Relaxed structures: Fr3K2AgSb2

In Fr3K2AgSb2, one Sb atom in 8 was replaced by P, Sn or Te. All runs used one cell of 32 atoms, in which the atoms and the lattice relaxed.

P substituting for Sb in Fr3K2AgSb2 (R-3m), 1 in 8, relaxed in r2SCAN (VASP):
{"group": "R3m", "cell": {"a": 12.64, "c": 29.494}, "sites": [["Ag", "3a", 0, 0, 0.5106], ["Ag", "9b", 0.1673, 0.3347, 0.8325], ["Fr", "3a", 0, 0, 0.137], ["Fr", "3a", 0, 0, 0.8617], ["Fr", "3a", 0, 0, 0.998], ["Fr", "9b", 0.1667, 0.3334, 0.3336], ["Fr", "9b", 0.1674, 0.3347, 0.4701], ["Fr", "9b", 0.1688, 0.3377, 0.1969], ["K", "3a", 0, 0, 0.2868], ["K", "3a", 0, 0, 0.7081], ["K", "9b", 0.0014, 0.5007, 0.715], ["K", "9b", 0.0121, 0.506, 0.2831], ["P", "3a", 0, 0, 0.5929], ["Sb", "3a", 0, 0, 0.4163], ["Sb", "9b", 0.0014, 0.5007, 0.4075], ["Sb", "9b", 0.1672, 0.3344, 0.9242]]}

P substituting for Sb in Fr3K2AgSb2 (R-3m), 1 in 8, relaxed in PBEsol (VASP):
{"group": "R3m", "cell": {"a": 12.412, "c": 29.087}, "sites": [["Ag", "3a", 0, 0, 0.5104], ["Ag", "9b", 0.1672, 0.3343, 0.8326], ["Fr", "3a", 0, 0, 0.1364], ["Fr", "3a", 0, 0, 0.8624], ["Fr", "3a", 0, 0, 0.998], ["Fr", "9b", 0.1668, 0.3335, 0.3335], ["Fr", "9b", 0.1671, 0.3342, 0.4694], ["Fr", "9b", 0.1689, 0.3377, 0.1976], ["K", "3a", 0, 0, 0.2859], ["K", "3a", 0, 0, 0.7097], ["K", "9b", 0.0009, 0.5005, 0.7158], ["K", "9b", 0.0121, 0.506, 0.2822], ["P", "3a", 0, 0, 0.593], ["Sb", "3a", 0, 0, 0.4159], ["Sb", "9b", 0.0014, 0.5007, 0.4072], ["Sb", "9b", 0.167, 0.334, 0.9246]]}

Sn substituting for Sb in Fr3K2AgSb2 (R-3m), 1 in 8, spin-polarized, relaxed in r2SCAN (VASP):
{"group": "R3m", "cell": {"a": 12.73, "c": 29.884}, "sites": [["Ag", "3a", 0, 0, 0.4983], ["Ag", "9b", 0.0004, 0.5002, 0.5002], ["Fr", "3a", 0, 0, 0.0008], ["Fr", "3a", 0, 0, 0.1367], ["Fr", "3a", 0, 0, 0.8635], ["Fr", "9b", 0.0007, 0.5003, 0.1369], ["Fr", "9b", 0.0019, 0.5009, 0.8626], ["Fr", "9b", 0.0023, 0.5012, 0.0003], ["K", "3a", 0, 0, 0.284], ["K", "3a", 0, 0, 0.7161], ["K", "9b", 0.1669, 0.3339, 0.0481], ["K", "9b", 0.1686, 0.3373, 0.6196], ["Sb", "3a", 0, 0, 0.4071], ["Sb", "9b", 0.0005, 0.5003, 0.5909], ["Sb", "9b", 0.1672, 0.3343, 0.7428], ["Sn", "3a", 0, 0, 0.5893]]}

Sn substituting for Sb in Fr3K2AgSb2 (R-3m), 1 in 8, spin-polarized, relaxed in PBEsol (VASP):
{"group": "R3m", "cell": {"a": 12.506, "c": 29.488}, "sites": [["Ag", "3a", 0, 0, 0.9986], ["Ag", "9b", 0.0002, 0.5001, 0.0001], ["Fr", "3a", 0, 0, 0.3639], ["Fr", "3a", 0, 0, 0.5006], ["Fr", "3a", 0, 0, 0.6361], ["Fr", "9b", 0.0004, 0.5002, 0.6363], ["Fr", "9b", 0.0016, 0.5008, 0.3633], ["Fr", "9b", 0.0017, 0.5009, 0.5005], ["K", "3a", 0, 0, 0.2169], ["K", "3a", 0, 0, 0.7836], ["K", "9b", 0.1668, 0.3336, 0.549], ["K", "9b", 0.1687, 0.3373, 0.1184], ["Sb", "3a", 0, 0, 0.907], ["Sb", "9b", 0.0006, 0.5003, 0.0912], ["Sb", "9b", 0.1671, 0.3343, 0.2424], ["Sn", "3a", 0, 0, 0.09]]}

Te substituting for Sb in Fr3K2AgSb2 (R-3m), 1 in 8, relaxed in r2SCAN (VASP):
{"group": "R3m", "cell": {"a": 12.736, "c": 29.808}, "sites": [["Ag", "3a", 0, 0, 0.9987], ["Ag", "9b", 0.1668, 0.3336, 0.3328], ["Fr", "3a", 0, 0, 0.364], ["Fr", "3a", 0, 0, 0.5003], ["Fr", "3a", 0, 0, 0.636], ["Fr", "9b", 0.0021, 0.5011, 0.3623], ["Fr", "9b", 0.0032, 0.5016, 0.5005], ["Fr", "9b", 0.1685, 0.337, 0.9705], ["K", "3a", 0, 0, 0.2184], ["K", "3a", 0, 0, 0.7836], ["K", "9b", 0.0017, 0.5008, 0.2149], ["K", "9b", 0.1685, 0.337, 0.1195], ["Sb", "3a", 0, 0, 0.9095], ["Sb", "9b", 0.0009, 0.5004, 0.9083], ["Sb", "9b", 0.167, 0.334, 0.4239], ["Te", "3a", 0, 0, 0.0912]]}

Te substituting for Sb in Fr3K2AgSb2 (R-3m), 1 in 8, relaxed in PBEsol (VASP):
{"group": "R3m", "cell": {"a": 12.517, "c": 29.381}, "sites": [["Ag", "3a", 0, 0, 0.499], ["Ag", "9b", 0.1668, 0.3336, 0.8327], ["Fr", "3a", 0, 0, 0.0002], ["Fr", "3a", 0, 0, 0.1356], ["Fr", "3a", 0, 0, 0.8641], ["Fr", "9b", 0.0026, 0.5013, 0.863], ["Fr", "9b", 0.0027, 0.5013, 0.0006], ["Fr", "9b", 0.1684, 0.3368, 0.47], ["K", "3a", 0, 0, 0.2832], ["K", "3a", 0, 0, 0.7189], ["K", "9b", 0.0018, 0.5009, 0.7158], ["K", "9b", 0.1687, 0.3373, 0.6185], ["Sb", "3a", 0, 0, 0.4092], ["Sb", "9b", 0.001, 0.5005, 0.4079], ["Sb", "9b", 0.1671, 0.3341, 0.9242], ["Te", "3a", 0, 0, 0.5914]]}
